Relaxed structures: I41/amd Sn(110) on I4/mcm Hf2Si(101)

4 cells of Sn(110) on 2 of Hf2Si(101), with [001] along [010]; the film is strained by +2.6% and +0.9% in the plane and −1.0% along its normal. The learned potential PET-MAD placed the film on the substrate, for up to three pairs of terminations. DFT then relaxed up to 6 Å on each side of the interface, with the rest of the substrate held and the rest of the film rigid, and the same atoms of each slab alone.

The interface (Hf24Si12Sn24), relaxed in r2SCAN+rVV10:
60
Lattice="-4.0375 5.1422 0 -6.5492 -5.1422 0 0 0 35.84" pbc="T T F"
Hf -7.569 -0.44 6.755
Hf -2.276 -0.44 6.755
Si -10.185 0.236 6.902
Si -4.892 0.236 6.902
Hf -4.863 -2.508 7.457
Hf -3.607 2.634 7.457
Hf -7.566 -3.091 8.61
Hf -6.31 2.051 8.61
Si -6.177 -0.702 9.046
Si -4.921 4.44 9.046
Hf -8.817 0.076 9.389
Hf -3.524 0.076 9.389
Hf -4.803 -2.463 10.675
Hf -3.547 2.679 10.675
Si -7.447 -1.692 11.046
Si -6.191 3.45 11.046
Hf -6.067 0.694 11.446
Hf -0.774 0.694 11.446
Hf -8.825 0.078 12.696
Hf -3.531 0.083 12.706
Si -3.419 -2.672 13.072
Si -2.163 2.467 13.071
Hf -6.066 -1.911 13.464
Hf -4.806 3.231 13.475
Hf -6.096 0.714 14.715
Hf -0.801 0.716 14.722
Si -8.719 1.454 15.111
Si -3.422 1.467 15.149
Hf -8.585 -1.302 15.449
Hf -3.285 -1.296 15.469
Hf -6.015 -1.939 16.726
Hf -4.761 3.233 16.801
Si -5.985 -4.683 17.023
Si -4.769 0.476 17.034
Hf -7.352 1.221 17.516
Hf -2.047 1.193 17.55
Sn -8.409 -1.29 18.516
Sn -3.327 -1.254 18.561
Sn -5.903 -3.303 19.391
Sn -4.826 1.789 19.408
Sn -0.983 -0.393 20.421
Sn -7.323 0.776 20.675
Sn -2.478 2.228 21.204
Sn -4.981 -1.226 21.309
Sn -6.43 3.09 22.878
Sn -6.565 -3.305 23.121
Sn -8.697 -0.504 23.07
Sn -4.376 0.928 23.226
Sn -4.447 -2.628 25.117
Sn -6.466 -0.057 25.117
Sn -2.182 1.229 25.117
Sn -4.2 3.8 25.117
Sn -7.591 -1.988 27.212
Sn -3.307 -0.703 27.212
Sn -9.609 0.583 27.212
Sn -5.325 1.869 27.212
Sn -5.453 -1.342 29.173
Sn -1.169 -0.057 29.173
Sn -7.472 1.229 29.173
Sn -3.188 2.515 29.173

The strained slab of I41/amd Sn(110) alone (Sn24), relaxed in r2SCAN+rVV10:
24
Lattice="-4.0375 5.1422 0 -6.5492 -5.1422 0 0 0 24" pbc="T T F"
Sn -7.334 -2.994 6.865
Sn -3.052 -1.709 6.866
Sn -9.354 -0.423 6.864
Sn -5.071 0.861 6.865
Sn -5.454 -1.625 8.745
Sn -1.169 -0.34 8.744
Sn -7.473 0.945 8.744
Sn -3.188 2.231 8.743
Sn -6.316 -3.866 10.993
Sn -8.335 -1.293 10.992
Sn -4.052 -0.007 10.993
Sn -6.07 2.563 10.993
Sn -4.314 -2.761 12.991
Sn -6.333 -0.19 12.991
Sn -2.049 1.096 12.991
Sn -4.068 3.667 12.991
Sn -7.458 -2.121 15.086
Sn -3.174 -0.835 15.086
Sn -9.477 0.45 15.086
Sn -5.193 1.736 15.086
Sn -5.321 -1.475 17.047
Sn -1.037 -0.189 17.047
Sn -7.339 1.096 17.047
Sn -3.055 2.382 17.047
